Relaxed structures: Fm-3m Au(111) on Cmcm Pd3S(111)

9 cells of Au(111) on 2 of Pd3S(111), with [2-31] along [11-2]; the film is strained by +4.6% and +1.1% in the plane and −3.7% along its normal. The learned potential PET-MAD placed the film on the substrate, for up to three pairs of terminations. DFT then relaxed up to 6 Å on each side of the interface, with the rest of the substrate held and the rest of the film rigid, and the same atoms of each slab alone.

The interface (45 Au, 48 Pd and 16 S atoms), relaxed in r2SCAN+rVV10:
109
Lattice="1.4028 7.6458 0 -9.1092 0 0 0 0 38.4" pbc="T T F"
S -5.647 4.148 7.305
S -1.092 4.148 7.305
Pd -7.815 5.181 7.265
Pd -3.26 5.181 7.265
Pd -4.761 2.021 7.594
Pd -0.206 2.021 7.594
S -7.179 7.491 7.662
S -2.624 7.491 7.662
Pd -4.913 7.429 8.268
Pd -0.358 7.429 8.268
Pd -7.112 3.032 8.892
Pd -2.558 3.032 8.892
Pd -4.878 4.725 9.42
Pd -0.323 4.725 9.42
Pd -7.164 6.495 9.747
Pd -2.609 6.495 9.747
Pd -4.921 2.107 10.369
Pd -0.366 2.107 10.369
S -7.251 1.81 10.866
S -2.697 1.81 10.866
Pd -4.915 7.38 11.136
Pd -0.361 7.38 11.136
S -3.919 5.327 11.392
S 0.636 5.327 11.392
Pd -6.243 4.969 11.901
Pd -1.689 4.969 11.901
Pd -8.612 0.65 12.552
Pd -4.058 0.65 12.552
Pd -6.304 2.317 12.908
Pd -1.749 2.317 12.908
Pd -3.995 3.983 13.265
Pd 0.559 3.983 13.265
Pd -4.974 7.34 13.941
Pd -0.419 7.34 13.941
S -7.285 6.974 14.474
S -2.731 6.974 14.474
Pd -6.304 4.912 14.693
Pd -1.749 4.912 14.693
S -5.322 2.849 14.913
S -0.767 2.849 14.913
Pd -3.085 2.417 15.419
Pd -7.628 2.466 15.441
Pd 0.457 5.818 16.07
Pd -4.066 5.883 16.111
Pd -6.386 7.432 16.55
Pd -1.743 7.472 16.593
Pd -5.472 1.359 16.8
Pd -0.819 1.506 16.809
Pd -1.805 4.641 17.461
Pd -6.385 4.684 17.45
S 0.434 4.437 17.873
S -4.119 4.521 17.965
Pd -3.397 2.361 18.202
Pd -7.766 2.38 18.318
S -6.722 0.352 18.501
S -1.952 0.583 18.518
Pd -7.478 7.621 19.386
Pd -4.764 0.548 19.626
Pd -5.156 5.961 19.613
Pd -1.307 6.405 19.553
Pd -1.062 2.439 19.714
Pd -5.656 3.193 19.866
Pd -8.027 5.03 19.902
Pd -2.937 4.368 20.003
Au -2.988 1.798 21.655
Au -1 4.217 21.847
Au 0.28 1.537 21.877
Au -2.899 6.583 21.861
Au 0.035 6.912 21.863
Au -5.877 1.36 21.975
Au -6.227 6.588 21.958
Au -7.272 3.856 22.101
Au -4.484 4.218 22.136
Au -1.349 2.396 24.123
Au -4.325 2.328 24.221
Au -2.761 4.911 24.214
Au 0.19 4.936 24.244
Au -4.409 7.355 24.208
Au -7.561 7.487 24.241
Au -1.422 7.533 24.175
Au -7.379 2.237 24.297
Au -5.952 4.928 24.33
Au -7.361 0.613 26.513
Au -4.324 0.613 26.513
Au -1.288 0.613 26.513
Au -5.881 3.161 26.513
Au -2.844 3.161 26.513
Au 0.192 3.161 26.513
Au -7.437 5.71 26.513
Au -4.401 5.71 26.513
Au -1.365 5.71 26.513
Au -5.849 1.453 28.793
Au -2.813 1.453 28.793
Au 0.223 1.453 28.793
Au -7.406 4.001 28.793
Au -4.37 4.001 28.793
Au -1.333 4.001 28.793
Au -5.926 6.55 28.793
Au -2.89 6.55 28.793
Au 0.146 6.55 28.793
Au -7.374 2.288 31.118
Au -4.338 2.288 31.118
Au -1.301 2.288 31.118
Au -5.894 4.837 31.118
Au -2.858 4.837 31.118
Au 0.178 4.837 31.118
Au -7.451 7.386 31.118
Au -4.415 7.386 31.118
Au -1.378 7.386 31.118

The slab of Cmcm Pd3S(111) alone (48 Pd and 16 S atoms), relaxed in r2SCAN+rVV10:
64
Lattice="1.4028 7.6458 0 -9.1092 0 0 0 0 25.92" pbc="T T F"
S -5.647 4.148 6.649
S -1.092 4.148 6.649
Pd -7.815 5.181 6.609
Pd -3.26 5.181 6.609
Pd -4.761 2.021 6.938
Pd -0.206 2.021 6.938
S -7.179 7.491 7.006
S -2.624 7.491 7.006
Pd -4.913 7.429 7.612
Pd -0.358 7.429 7.612
Pd -7.112 3.032 8.236
Pd -2.558 3.032 8.236
Pd -4.878 4.725 8.764
Pd -0.323 4.725 8.764
Pd -7.164 6.495 9.091
Pd -2.609 6.495 9.091
Pd -4.921 2.107 9.713
Pd -0.366 2.107 9.713
S -7.251 1.81 10.21
S -2.697 1.81 10.21
Pd -4.915 7.38 10.48
Pd -0.361 7.38 10.48
S -3.919 5.327 10.736
S 0.636 5.327 10.736
Pd -6.243 4.969 11.245
Pd -1.689 4.969 11.245
Pd -8.612 0.65 11.896
Pd -4.058 0.65 11.896
Pd -6.304 2.317 12.252
Pd -1.749 2.317 12.252
Pd -3.995 3.983 12.608
Pd 0.559 3.983 12.608
Pd -4.974 7.34 13.285
Pd -0.419 7.34 13.285
S -7.285 6.974 13.818
S -2.731 6.974 13.818
Pd -6.304 4.912 14.037
Pd -1.749 4.912 14.037
S -5.322 2.849 14.256
S -0.767 2.849 14.256
Pd -7.657 2.441 14.741
Pd -3.077 2.442 14.771
Pd -4.085 5.877 15.53
Pd 0.449 5.957 15.536
Pd -1.82 7.493 15.839
Pd -6.341 7.537 15.879
Pd -5.425 1.465 16.111
Pd -0.95 1.489 16.338
Pd -1.878 4.573 16.633
Pd -6.447 4.839 16.717
S -4.225 4.526 17.445
S 0.335 4.548 17.408
Pd -7.675 2.496 17.511
Pd -3.298 2.396 17.576
S -6.652 0.534 17.938
Pd -0.765 6.438 18.27
Pd -4.482 0.094 18.395
Pd -8.85 0.036 18.514
S -1.817 1.001 18.604
Pd -0.846 3.129 18.869
Pd -5.483 3.295 18.913
Pd -5.287 6.084 18.894
Pd -2.891 4.919 19.193
Pd -7.73 4.937 19.327

The strained slab of Fm-3m Au(111) alone (45 Au atoms), relaxed in r2SCAN+rVV10:
45
Lattice="1.4028 7.6458 0 -9.1092 0 0 0 0 22.4" pbc="T T F"
Au -5.834 1.557 6.622
Au -2.8 1.559 6.623
Au 0.238 1.559 6.622
Au -7.392 4.107 6.622
Au -4.358 4.108 6.622
Au -1.32 4.107 6.622
Au -5.913 6.656 6.621
Au -2.874 6.654 6.622
Au 0.161 6.656 6.622
Au -7.353 2.368 8.922
Au -4.318 2.368 8.922
Au -1.28 2.368 8.922
Au -5.875 4.917 8.923
Au -2.838 4.916 8.922
Au 0.199 4.916 8.922
Au -7.43 7.466 8.922
Au -4.394 7.465 8.922
Au -1.357 7.465 8.922
Au -7.325 0.636 11.198
Au -4.288 0.636 11.198
Au -1.252 0.636 11.198
Au -5.845 3.185 11.198
Au -2.809 3.185 11.198
Au 0.228 3.185 11.198
Au -7.402 5.733 11.198
Au -4.365 5.733 11.198
Au -1.329 5.733 11.198
Au -5.814 1.476 13.477
Au -2.777 1.476 13.477
Au 0.259 1.476 13.477
Au -7.37 4.025 13.477
Au -4.334 4.025 13.477
Au -1.298 4.025 13.477
Au -5.891 6.573 13.477
Au -2.854 6.573 13.477
Au 0.182 6.573 13.477
Au -7.338 2.312 15.802
Au -4.302 2.312 15.802
Au -1.266 2.312 15.802
Au -5.859 4.861 15.802
Au -2.822 4.861 15.802
Au 0.214 4.861 15.802
Au -7.415 7.409 15.802
Au -4.379 7.409 15.802
Au -1.342 7.409 15.802

The interface (45 Au, 48 Pd and 16 S atoms), relaxed in r2SCAN+rVV10:
109
Lattice="1.4028 7.6458 0 -9.1092 0 0 0 0 38.4" pbc="T T F"
Pd -4.956 5.11 7.131
Pd -0.401 5.11 7.131
Pd -7.236 3.79 7.57
Pd -2.682 3.79 7.57
Pd -7.134 6.645 7.595
Pd -2.58 6.645 7.595
Pd -4.972 2.229 8.126
Pd -0.417 2.229 8.126
S -7.312 1.733 8.546
S -2.758 1.733 8.546
Pd -4.836 7.412 8.884
Pd -0.281 7.412 8.884
S -3.834 5.33 9.065
S 0.721 5.33 9.065
Pd -6.159 5.079 9.763
Pd -1.604 5.079 9.763
Pd -8.565 0.669 10.316
Pd -4.01 0.669 10.316
Pd -6.29 2.302 10.627
Pd -1.736 2.302 10.627
Pd -3.963 3.978 10.986
Pd 0.592 3.978 10.986
Pd -4.954 7.337 11.712
Pd -0.4 7.337 11.712
S -7.285 6.974 12.219
S -2.731 6.974 12.219
Pd -6.304 4.912 12.438
Pd -1.749 4.912 12.438
S -5.322 2.849 12.658
S -0.767 2.849 12.658
Pd -7.634 2.483 13.19
Pd -3.079 2.483 13.19
Pd -4.058 5.84 13.867
Pd 0.497 5.84 13.867
Pd -6.304 7.507 14.223
Pd -1.749 7.507 14.223
Pd -5.398 1.527 14.58
Pd -0.843 1.527 14.58
Pd -6.388 4.824 15.203
Pd -1.845 4.857 15.229
S -4.183 4.457 15.73
S 0.375 4.465 15.732
Pd -7.74 2.431 16.044
Pd -3.161 2.431 16.035
S -6.736 0.393 16.226
S -2.186 0.376 16.232
Pd -7.662 7.638 16.752
Pd -3.105 7.637 16.759
Pd -5.456 3.242 17.412
Pd -0.917 3.307 17.407
Pd -7.662 4.971 17.675
Pd -3.199 4.97 17.71
Pd -0.869 6.595 18.058
Pd -5.417 6.759 18.146
S -5.595 2.058 19.345
S -1.079 2.069 19.305
Pd -4.559 0.019 19.602
Pd -7.888 2.375 19.585
Pd 1.198 7.589 19.579
Pd -3.35 2.56 19.651
S -2.173 5.538 19.683
S -6.756 5.591 19.686
Pd 0.084 4.904 20.077
Pd -4.486 5.171 20.138
Au -5.987 1.041 21.972
Au -2.983 1.114 21.991
Au -8.874 1.157 22.048
Au -7.518 3.638 22.11
Au -1.433 3.589 22.085
Au -4.482 3.516 22.208
Au -6.103 6.221 22.16
Au -2.944 6.23 22.208
Au 0.041 6.471 22.21
Au -7.443 1.947 24.379
Au -4.472 1.882 24.414
Au -1.411 1.932 24.36
Au -6.01 4.479 24.398
Au -2.94 4.467 24.403
Au 0.05 4.514 24.36
Au -4.551 7.039 24.375
Au -7.539 7.095 24.439
Au -1.5 7.089 24.436
Au -7.46 0.229 26.673
Au -4.423 0.229 26.673
Au -1.387 0.229 26.673
Au -5.98 2.777 26.673
Au -2.944 2.777 26.673
Au 0.093 2.777 26.673
Au -7.537 5.326 26.673
Au -4.5 5.326 26.673
Au -1.464 5.326 26.673
Au -5.948 1.069 28.952
Au -2.912 1.069 28.952
Au 0.124 1.069 28.952
Au -7.505 3.618 28.952
Au -4.469 3.618 28.952
Au -1.432 3.618 28.952
Au -6.026 6.166 28.952
Au -2.989 6.166 28.952
Au 0.047 6.166 28.952
Au -7.473 1.905 31.277
Au -4.437 1.905 31.277
Au -1.4 1.905 31.277
Au -5.994 4.453 31.277
Au -2.957 4.453 31.277
Au 0.079 4.453 31.277
Au -7.55 7.002 31.277
Au -4.514 7.002 31.277
Au -1.477 7.002 31.277

The slab of Cmcm Pd3S(111) alone (48 Pd and 16 S atoms), relaxed in r2SCAN+rVV10:
64
Lattice="1.4028 7.6458 0 -9.1092 0 0 0 0 25.92" pbc="T T F"
Pd -4.956 5.11 6.591
Pd -0.401 5.11 6.591
Pd -7.236 3.79 7.03
Pd -2.682 3.79 7.03
Pd -7.134 6.645 7.054
Pd -2.58 6.645 7.054
Pd -4.972 2.229 7.585
Pd -0.417 2.229 7.585
S -7.312 1.733 8.005
S -2.758 1.733 8.005
Pd -4.836 7.412 8.344
Pd -0.281 7.412 8.344
S -3.834 5.33 8.524
S 0.721 5.33 8.524
Pd -6.159 5.079 9.223
Pd -1.604 5.079 9.223
Pd -8.565 0.669 9.776
Pd -4.01 0.669 9.776
Pd -6.29 2.302 10.087
Pd -1.736 2.302 10.087
Pd -3.963 3.978 10.445
Pd 0.592 3.978 10.445
Pd -4.954 7.337 11.171
Pd -0.4 7.337 11.171
S -7.285 6.974 11.678
S -2.731 6.974 11.678
Pd -6.304 4.912 11.898
Pd -1.749 4.912 11.898
S -5.322 2.849 12.117
S -0.767 2.849 12.117
Pd -7.634 2.483 12.649
Pd -3.079 2.483 12.649
Pd -4.058 5.84 13.326
Pd 0.497 5.84 13.326
Pd -6.304 7.507 13.683
Pd -1.749 7.507 13.683
Pd -5.398 1.527 14.039
Pd -0.843 1.527 14.039
Pd -6.379 4.882 14.701
Pd -1.824 4.883 14.702
S -4.136 4.5 15.218
S 0.418 4.499 15.217
Pd -7.709 2.442 15.46
Pd -3.153 2.443 15.46
S -6.738 0.378 15.713
S -2.183 0.378 15.713
Pd -9.056 0.039 16.2
Pd -4.501 0.039 16.2
Pd -5.477 3.345 16.855
Pd -0.922 3.348 16.858
Pd -7.72 5.092 17.202
Pd -3.166 5.092 17.204
Pd -5.459 6.757 17.689
Pd -0.904 6.757 17.688
Pd -7.706 2.441 18.303
Pd -3.151 2.439 18.303
Pd -4.634 0.145 18.949
Pd -0.079 0.147 18.95
S -5.424 2.309 18.934
S -0.869 2.312 18.936
S -6.932 5.662 19.29
S -2.373 5.662 19.29
Pd -4.807 4.633 19.355
Pd -0.245 4.64 19.359
